Relaxed structures from a DFT study of one Cs atom on free-standing monolayer 1H-TaS2 with one Ta vacancy

They can include metastable forms and reference structures, such as a clean host or a free molecule. Learned potentials proposed many of the starting structures, and made any amorphous part.

A slab (CsS32Ta15), relaxed in rev-vdW-DF2:
48
Lattice="13.3021 0 0 -6.6511 11.52 0 0 0 17" pbc="T T F"
S -3.196 7.548 5.885
S 6.555 7.655 5.923
S -4.863 10.481 5.861
S -1.539 10.527 5.91
S 3.303 1.977 5.975
S 8.326 4.747 6.003
S 1.629 4.816 6.044
S 0.046 7.647 6.041
S 4.868 10.516 6.038
S 6.691 1.924 6.095
S -1.638 4.775 6.069
S 4.995 4.805 6.066
S 3.309 7.656 6.092
S 1.692 10.583 6.136
S 10.002 1.873 6.159
S -0.045 1.694 6.763
Ta 8.372 8.396 7.295
Ta 3.506 0.005 7.367
Ta -1.651 8.628 7.531
Ta 4.986 2.876 7.615
Ta 3.318 5.736 7.628
Ta 6.724 5.719 7.575
Ta 9.944 5.725 7.595
Ta 1.62 8.624 7.648
Ta 4.947 8.728 7.58
Ta -0.035 11.507 7.628
Ta 8.315 2.949 7.669
Ta 11.44 3.033 7.742
Ta 1.808 3.054 7.671
Ta -0.013 5.769 7.65
S -5.481 10.703 7.848
Ta 3.372 11.437 7.751
S -0.006 1.867 8.884
S 6.71 7.744 9.047
S 3.302 1.799 9.135
S -3.37 7.737 9.072
S -1.78 10.526 9.115
S 6.641 1.917 9.186
S 5.026 4.819 9.159
S 8.299 4.836 9.228
S -0.048 7.704 9.188
S 3.345 7.673 9.164
S 1.592 10.562 9.217
S 9.947 1.905 9.298
S 1.66 4.848 9.265
S -1.693 4.907 9.268
S 4.859 10.471 9.361
Cs -5.165 10.128 11.139

A slab (CsS32Ta15), relaxed in rev-vdW-DF2:
48
Lattice="13.3021 0 0 -6.6511 11.52 0 0 0 17" pbc="T T F"
S 9.959 1.835 5.912
S 0.05 2.052 5.86
S 1.744 4.91 5.904
S -1.656 4.96 5.88
S 3.422 1.858 5.971
S 8.33 4.822 6
S 0.055 7.719 6.036
S -1.606 10.511 6.04
S 4.943 10.466 6.029
S 6.715 1.91 6.059
S 5.069 4.818 6.094
S -3.276 7.698 6.067
S 3.411 7.682 6.135
S 1.689 10.55 6.082
S 6.68 7.716 6.159
S -5.156 10.622 6.766
Ta 11.504 3.03 7.288
Ta 1.818 3.015 7.359
Ta 0.046 5.763 7.527
Ta 5.045 2.856 7.612
Ta 8.373 2.947 7.57
Ta 3.355 5.72 7.621
Ta 9.989 5.725 7.591
Ta -1.604 8.615 7.646
Ta 1.679 8.61 7.644
Ta 3.432 11.423 7.573
Ta 0.034 11.511 7.624
Ta 3.609 0.019 7.669
Ta 6.767 5.716 7.665
Ta 8.413 8.379 7.739
Ta 4.994 8.715 7.748
S -0.066 1.412 7.85
S -4.979 10.567 8.885
S 10.116 1.922 9.044
S 3.263 1.946 9.129
S -1.576 4.714 9.068
S 1.628 4.7 9.108
S 6.744 1.929 9.159
S 5.036 4.78 9.179
S 8.395 4.753 9.222
S 0.057 7.608 9.183
S 3.343 7.605 9.207
S 1.725 10.573 9.164
S -3.188 7.584 9.264
S 6.679 7.652 9.292
S -1.56 10.522 9.262
S 4.904 10.481 9.357
Cs -0.408 1.976 11.14

A slab (CsS32Ta15), relaxed in rev-vdW-DF2:
48
Lattice="13.3021 0 0 -6.6511 11.52 0 0 0 17" pbc="T T F"
S -4.841 10.502 5.528
S 4.818 10.501 5.514
S 6.646 7.716 5.641
S 6.648 1.964 5.703
S 4.956 4.809 5.658
S 8.325 4.817 5.662
S -3.291 7.616 5.692
S 3.282 7.618 5.687
S -0.008 7.659 5.738
S -1.657 10.606 5.675
S 1.636 10.609 5.671
S 3.239 1.926 5.777
S 10.047 1.933 5.764
S -1.615 4.764 5.76
S 1.608 4.758 5.756
S -0.009 1.397 6.819
Ta -4.93 8.798 7.128
Ta 4.919 8.792 7.128
Ta 6.641 0.001 7.231
Ta 6.633 5.759 7.182
Ta -1.699 8.696 7.238
Ta 1.687 8.699 7.232
Ta 4.981 2.934 7.265
Ta 8.319 2.939 7.263
Ta 3.321 5.73 7.267
Ta 9.965 5.722 7.269
Ta 0.004 5.752 7.327
Ta -3.356 11.445 7.276
Ta 3.36 11.445 7.253
Ta 1.789 2.997 7.443
Ta 11.496 3.004 7.441
S 6.645 7.754 8.652
S 6.651 1.948 8.801
S -0.009 1.982 8.843
S 5.014 4.855 8.824
S 8.266 4.859 8.82
S -3.351 7.703 8.762
S -0.002 7.744 8.796
S 3.345 7.706 8.759
S -1.635 10.601 8.818
S 1.635 10.605 8.806
S 3.367 1.903 8.901
S 9.927 1.896 8.896
S -1.688 4.907 8.946
S 1.681 4.905 8.95
S -4.885 10.526 8.868
S 4.879 10.527 8.857
Cs 6.637 9.471 11.486

A slab (CsS32Ta15), relaxed in rev-vdW-DF2:
48
Lattice="13.3021 0 0 -6.6511 11.52 0 0 0 17" pbc="T T F"
Cs 11.529 1.026 5.521
S 0.023 2.027 8.145
S 3.328 1.968 8.101
S -3.25 7.607 8.052
S 6.611 7.653 8.1
S -4.927 10.525 8.134
S -1.562 10.53 8.053
S 4.906 10.485 8.143
S 6.712 1.925 8.188
S 8.34 4.745 8.189
S -1.652 4.768 8.245
S 1.709 4.802 8.185
S 5.01 4.787 8.199
S 3.346 7.638 8.184
S 0.051 7.65 8.2
S 1.695 10.566 8.244
S 10.037 1.885 8.356
Ta 3.49 0.05 9.558
Ta 8.353 8.473 9.557
Ta 6.626 0.013 9.735
Ta 1.595 2.893 9.734
Ta 5.022 2.857 9.742
Ta 6.688 5.742 9.741
Ta 9.954 5.776 9.736
Ta -1.668 8.643 9.67
Ta 4.943 8.691 9.73
Ta 8.308 2.883 9.825
Ta 0.042 5.716 9.765
Ta 3.319 5.764 9.769
Ta 1.722 8.625 9.765
Ta -1.493 2.855 9.879
Ta 3.431 11.385 9.878
S -5.463 10.835 10.148
S 3.29 1.842 11.233
S -3.339 7.749 11.24
S 6.7 7.75 11.231
S -1.729 10.537 11.24
S 6.643 1.895 11.341
S 1.709 4.788 11.329
S 5.022 4.781 11.304
S 8.331 4.82 11.34
S -1.696 4.867 11.311
S 3.36 7.647 11.328
S -0.023 7.694 11.266
S 1.588 10.555 11.31
S 10.003 1.904 11.363
S 0.03 2.082 11.479
S 4.864 10.455 11.475

A slab (CsS32Ta15), relaxed in rev-vdW-DF2:
48
Lattice="13.3021 0 0 -6.6511 11.52 0 0 0 17" pbc="T T F"
S -4.808 10.441 5.438
S 6.653 1.917 5.735
S 4.943 4.795 5.708
S 8.326 4.771 5.731
S -3.299 7.593 5.66
S 3.29 7.623 5.716
S 6.617 7.654 5.653
S 4.926 10.501 5.685
S -1.632 10.567 5.685
S 3.262 1.935 5.78
S -1.67 4.721 5.81
S 1.663 4.766 5.789
S 0.011 7.646 5.791
S 1.684 10.58 5.758
S -0.013 1.823 5.924
S 10.023 1.902 5.903
Ta -4.976 8.749 7.099
Ta 6.619 5.736 7.247
Ta -1.732 8.663 7.239
Ta 4.942 8.724 7.196
Ta -3.426 11.432 7.203
Ta 4.994 2.911 7.286
Ta 8.266 2.894 7.344
Ta -0.012 5.683 7.345
Ta -3.328 5.767 7.29
Ta 3.309 5.766 7.319
Ta 1.719 8.671 7.299
Ta -0.015 11.5 7.267
Ta 1.535 2.873 7.366
Ta 3.393 11.431 7.419
Ta -1.55 2.849 7.47
S 6.662 7.742 8.708
S -5.075 10.576 8.7
S 3.304 1.876 8.814
S -3.404 7.733 8.777
S -0.032 7.712 8.801
S -1.72 10.581 8.799
S 6.609 1.894 8.87
S 9.933 1.922 8.938
S 1.682 4.849 8.913
S 4.987 4.811 8.866
S 8.289 4.843 8.861
S -1.731 4.89 8.921
S 3.348 7.698 8.852
S 1.58 10.569 8.878
S 4.896 10.539 8.955
S -0.026 2.221 9.205
Cs 1.731 0.649 11.562

A slab (S32Ta15), relaxed in rev-vdW-DF2:
47
Lattice="13.3021 0 0 -6.6511 11.52 0 0 0 17" pbc="T T F"
S -4.812 10.478 6.772
S 4.805 10.483 6.781
S 4.971 4.817 6.947
S 6.645 7.709 6.906
S 6.652 1.973 6.989
S -1.621 4.764 7.05
S 1.616 4.761 7.043
S 8.315 4.818 6.95
S -3.297 7.606 6.963
S 3.286 7.611 6.962
S -0.008 7.656 7.015
S -1.658 10.602 6.952
S 1.652 10.606 6.957
S 3.253 1.929 7.061
S 10.04 1.931 7.064
S -0.009 1.451 8.023
Ta -4.948 8.797 8.403
Ta 4.937 8.793 8.402
Ta 6.64 0 8.5
Ta 6.637 5.795 8.493
Ta -1.714 8.687 8.513
Ta 1.695 8.69 8.511
Ta 4.979 2.945 8.555
Ta 8.322 2.953 8.561
Ta 0.003 5.744 8.61
Ta 3.335 5.727 8.555
Ta 9.952 5.718 8.558
Ta -3.378 11.436 8.568
Ta 3.371 11.44 8.574
Ta 1.804 2.994 8.728
Ta 11.481 3 8.735
S -3.354 7.712 10.038
S 3.342 7.714 10.036
S 6.646 7.775 9.957
S -0.007 1.943 10.077
S 6.648 1.943 10.084
S 5.019 4.861 10.119
S 8.265 4.864 10.121
S -0.007 7.749 10.068
S -4.915 10.523 10.121
S 4.901 10.522 10.125
S -1.637 10.601 10.087
S 1.624 10.601 10.086
S 3.374 1.898 10.186
S 9.919 1.897 10.196
S -1.687 4.912 10.228
S 1.681 4.905 10.228
